Relaxed point defects in Gd3Y13O24 (P1)

Each is one defect in a periodic cell, named by the atoms that it adds and removes. Nearby atoms may have rearranged, and its site needn't be the most stable one. Unless it was free, the lattice is the bulk crystal's, which may come from another functional.

One interstitial Cu atom (CuGd3O24Y13, net moment 6 μB), relaxed in r2SCAN with the lattice free:
41
Lattice="6.2427 8.6906 0.0033 3.157 17.3556 0.0013 -3.1175 -4.345 7.5838" pbc="T T T"
O 2.601 12.849 0.023
O 2.501 6.035 0.179
Y 6.47 15.074 0.225
O 4.194 15.305 0.309
Y 3.217 10.666 0.449
O 7.237 19.138 0.467
Y 6.669 21.423 0.511
O 3.98 8.502 0.56
Y 3.535 13.824 1.879
O 0.896 7.72 1.968
O 5.897 13.729 1.997
O 4.029 18.026 1.953
Y 0.008 2.831 2.117
Y 3.11 7.139 2.137
O 2.243 3.242 2.223
O 3.913 11.629 2.324
O 7.549 22.631 2.32
Y 6.235 18.447 2.372
O 4.159 8.457 3.672
Y 6.181 15.225 3.671
O 3.896 15.003 3.766
O 1.344 10.775 3.901
O 2.253 6.114 4.046
Y 3.367 17.236 3.976
Y 6.514 21.489 4.039
O -0.344 2.069 4.24
Y 3.565 10.595 4.294
O 5.57 17.337 4.254
O -0.344 5.364 5.722
Gd 3.701 7.385 5.655
O 5.425 20.395 5.739
Cu 1.368 6.378 5.842
O 1.372 13.788 5.809
Gd 0.497 9.688 5.916
Y 3.593 14.232 5.904
O 3.934 12.024 6.013
O 2.808 9.411 6.098
O 2.798 16.436 6.057
Y 0.039 3.186 6.168
Gd 6.282 21.646 7.547
O 2.504 6.56 7.577

One Gd vacancy (Gd5O48Y26, net moment 22 μB), relaxed in r2SCAN:
79
Lattice="6.1383 8.6981 0.0002 -6.1385 4.3492 7.5329 6.1381 8.6987 15.0666" pbc="T T T"
Y -0.069 2.972 2.085
Y 3.027 7.195 2.105
O 2.176 3.111 2.173
O 4.038 8.477 3.713
O 2.185 6.215 4.089
Y 3.456 10.612 4.233
O 5.851 10.707 4.152
O -0.292 5.491 5.717
Gd 3.418 7.338 5.665
Y -2.653 5.595 5.837
Gd 0.309 9.934 5.786
O 3.877 12.042 5.948
O 2.558 9.476 6.129
Y 6.168 11.972 6.093
O -0.427 8.656 7.531
O 2.454 6.636 7.581
O 5.555 10.418 7.657
Y 0.217 6.391 7.759
Y 3.413 10.77 7.755
O -2.011 6.172 7.994
Y -2.676 8.411 8.018
O 6.981 12.92 8.062
O 1.127 11.676 8.506
O 1.054 12.803 9.216
Y 0.332 9.418 9.54
O 2.65 9.476 9.497
O 4.012 12.098 9.482
Y 3.076 7.205 9.687
O 5.255 7.626 9.7
Y 6.186 11.53 9.679
O 0.716 7.285 9.831
O -1.856 9.599 9.848
Y 3.225 14.139 9.875
O 7.16 12.813 11.205
Y 3.05 10.877 11.264
O 0.704 10.648 11.351
O 4.353 15.225 11.405
Y -2.9 8.546 11.542
O 5.236 10.579 11.584
Y 0.123 12.828 11.612
O 2.392 13.023 11.719
Y 6.573 14.922 11.82
O 8.835 15.133 11.77
O 2.738 9.87 13.234
Gd 6.547 11.57 13.23
O 2.214 16.157 13.234
O -1.823 9.502 13.315
Gd 3.468 14.237 13.414
Y 0.418 9.899 13.46
O 6.887 16.404 13.526
O -0.476 12.106 13.57
O 5.683 13.759 13.559
Y 9.27 16.356 13.726
O 2.575 12.901 14.979
Gd 3.08 17.39 15.079
O 5.511 11.18 15.151
O 8.59 14.714 15.244
Y 3.331 10.699 15.302
Y 6.348 15.079 15.282
O 4.075 15.381 15.391
O 0.979 10.526 15.53
Y 0.411 12.754 15.564
O 9.727 17.302 15.679
Y 3.427 13.866 16.947
O 6.959 16.431 17.024
O 5.799 13.788 17.114
O 3.937 18.095 17.056
O 1.24 13.995 17.311
O 3.785 11.689 17.383
Y 6.143 18.499 17.389
O 3.834 15.079 18.798
Y 6.125 15.238 18.805
O 7.408 19.546 18.928
Y 0.173 12.906 19.119
Y 3.252 17.279 19.081
O 5.537 17.339 19.373
O 1.418 13.919 20.552
O 5.2 20.383 20.623
O 2.669 16.463 21.117
